Relaxed structures: Pnma Sb2S3(100) on Cmce BaB2Se6(001)

2 cells of Sb2S3(100) on 2 of BaB2Se6(001), with [010] along [010]; the film is strained by +0.6% and +0.2% in the plane and +0.0% along its normal. The learned potential PET-MAD placed the film on the substrate, for up to three pairs of terminations. DFT then relaxed up to 6 Å on each side of the interface, with the rest of the substrate held and the rest of the film rigid, and the same atoms of each slab alone.

The strained slab of Pnma Sb2S3(100) alone (48 S and 32 Sb atoms), relaxed in r2SCAN+rVV10:
80
Lattice="-4.3375 6.3585 0 -9.3212 -6.3585 0 0 0 35.84" pbc="T T F"
S -2.344 -0.905 7.017
S -4.512 2.275 7.014
Sb -4.807 -0.253 7.697
Sb -6.976 2.924 7.696
S -10.384 -4.059 7.78
S -12.553 -0.88 7.78
S -5.255 -2.892 8.817
S -7.425 0.286 8.816
Sb -0.925 0.064 8.942
Sb -3.095 3.243 8.942
Sb -8.193 -2.565 9.679
Sb -10.361 0.615 9.68
S -4.077 0.24 9.966
S -6.248 3.42 9.964
S -8.203 -4.903 10.717
S -10.371 -1.723 10.718
Sb -4.428 -2.331 11.059
Sb -6.596 0.848 11.057
S -6.99 -1.746 11.712
S -9.158 1.433 11.712
S -1.198 -0.118 12.719
S -3.367 3.061 12.719
Sb -10.166 -3.884 13.369
Sb -12.334 -0.704 13.369
S -4.595 -0.109 13.64
S -6.764 3.07 13.64
S -7.622 -4.5 14.482
S -9.791 -1.321 14.482
Sb -2.461 -0.984 14.728
Sb -4.63 2.196 14.728
Sb -6.805 -1.595 15.392
Sb -8.974 1.584 15.392
S -1.648 1.915 15.635
S -3.817 5.094 15.635
S -4.672 -2.468 16.476
S -6.841 0.712 16.476
Sb -8.418 -5.062 16.755
Sb -10.587 -1.883 16.755
S -8.064 -2.461 17.401
S -10.233 0.718 17.401
S -2.321 -0.871 18.431
S -4.49 2.308 18.431
Sb -4.845 -0.288 19.082
Sb -7.014 2.891 19.082
S -10.423 -4.062 19.359
S -12.592 -0.883 19.359
S -5.227 -2.859 20.195
S -7.396 0.32 20.195
Sb -1.063 -0.004 20.439
Sb -3.232 3.175 20.439
Sb -8.211 -2.581 21.106
Sb -10.38 0.598 21.106
S -4.042 0.27 21.354
S -6.211 3.449 21.354
S -8.165 -4.882 22.197
S -10.334 -1.703 22.197
Sb -4.426 -2.299 22.462
Sb -6.595 0.88 22.462
S -6.949 -1.704 23.117
S -9.118 1.475 23.117
S -1.247 -0.16 24.12
S -3.415 3.019 24.12
Sb -10.182 -3.928 24.787
Sb -12.351 -0.749 24.787
S -4.631 -0.135 25.135
S -6.8 3.044 25.135
S -7.669 -4.543 25.866
S -9.838 -1.364 25.866
Sb -2.434 -0.968 26.163
Sb -4.603 2.212 26.163
Sb -6.666 -1.521 26.899
Sb -8.835 1.658 26.899
S -1.704 1.856 27.024
S -3.872 5.035 27.024
Sb -8.395 -5.031 28.138
S -4.655 -2.479 28.075
Sb -10.564 -1.851 28.138
S -6.824 0.7 28.075
S -8.107 -2.51 28.818
S -10.276 0.669 28.818
